Relaxed surfaces of Sr3Ru2O7 (Ccce)

Miller indices refer to the conventional cell with roughly a = 5.5 Å, b = 20.7 Å, c = 5.5 Å. A slab's termination, or an adsorbate's site, needn't be the most stable one. Unless it was free, the lattice is the bulk crystal's, which may come from another functional.

A (150) slab (56 O, 16 Ru and 24 Sr atoms, net moment 32 μB), relaxed in r2SCAN:
96
Lattice="5.5318 0 0 0 17.2376 0 0 0 33.381" pbc="T T F"
O 1.392 11.409 7.952
Sr 4.227 11.508 7.975
O 3.096 13.541 8.628
O 4.168 9.49 9.413
Ru 1.577 12.765 9.365
Sr 1.458 9.474 9.586
O 5.312 12.071 10.056
O 2.47 11.527 10.5
O 1.412 14.213 10.756
Sr 4.161 14.122 10.86
Ru 4.185 10.707 11.02
O 1.414 7.287 11.072
Sr 4.196 7.404 11.195
O 0.296 9.785 11.663
O 5.286 16.166 11.859
O 3.066 9.365 12.025
Ru 1.218 15.235 12.499
O 4.142 5.161 12.642
Ru 1.405 8.509 12.665
Sr 1.407 11.84 12.687
O 4.187 11.833 12.66
Sr 1.418 5.233 12.771
O 2.964 14.329 13.063
O 5.309 7.635 13.342
O 0.275 13.87 13.456
O 2.521 7.236 13.657
Sr 4.141 16.29 14.039
O 1.436 2.99 14.241
Ru 4.135 13.12 14.183
O 1.337 16.314 14.195
Ru 4.157 6.332 14.266
O 1.352 9.744 14.267
Sr 4.169 9.746 14.307
Sr 4.178 3.109 14.359
O 0.245 5.404 14.908
O 2.559 12.173 14.95
O 3.022 5.052 15.241
O 5.313 11.89 15.291
Sr 1.366 14.194 15.672
O 4.12 14.413 15.71
O 4.11 0.758 15.775
Sr 1.383 0.854 15.892
Ru 1.402 4.118 15.86
Sr 1.364 7.518 15.891
O 4.19 7.501 15.896
Ru 1.384 10.913 15.915
O 5.315 3.177 16.522
O 2.968 9.933 16.543
O 2.564 2.867 16.838
O 0.217 9.623 16.859
Ru 4.148 1.888 17.466
O 1.342 5.3 17.485
Sr 4.167 5.283 17.49
Ru 4.13 8.682 17.521
Sr 4.149 11.947 17.489
O 1.422 12.042 17.606
O 1.412 15.625 17.671
Sr 4.166 15.844 17.709
O 0.218 0.911 18.09
O 2.51 7.748 18.14
O 2.973 0.627 18.431
O 5.287 7.397 18.473
Sr 1.354 9.692 19.022
Sr 1.363 3.055 19.074
O 4.179 3.057 19.114
Ru 1.375 6.468 19.115
O 4.096 9.811 19.14
O 4.195 13.724 19.186
Ru 1.397 16.918 19.198
Sr 1.391 13.748 19.342
O 3.011 5.564 19.724
O 5.257 16.168 19.925
O 0.223 5.165 20.039
O 2.567 15.709 20.318
Sr 4.113 7.567 20.61
O 1.345 0.968 20.721
Sr 4.125 0.96 20.694
Ru 4.127 4.291 20.716
O 1.39 7.639 20.739
Ru 4.313 14.803 20.882
O 2.466 3.436 21.356
O 0.246 13.873 21.522
O 5.236 3.016 21.718
Sr 1.335 5.396 22.186
O 4.117 5.513 22.309
Ru 1.347 2.093 22.361
Sr 1.371 15.916 22.521
O 4.12 15.825 22.625
O 3.062 1.273 22.881
O 0.22 0.729 23.325
Sr 4.074 3.326 23.795
Ru 3.955 0.036 24.016
O 1.364 3.31 23.968
O 2.436 16.497 24.753
Sr 1.305 1.292 25.406
O 4.139 1.392 25.429
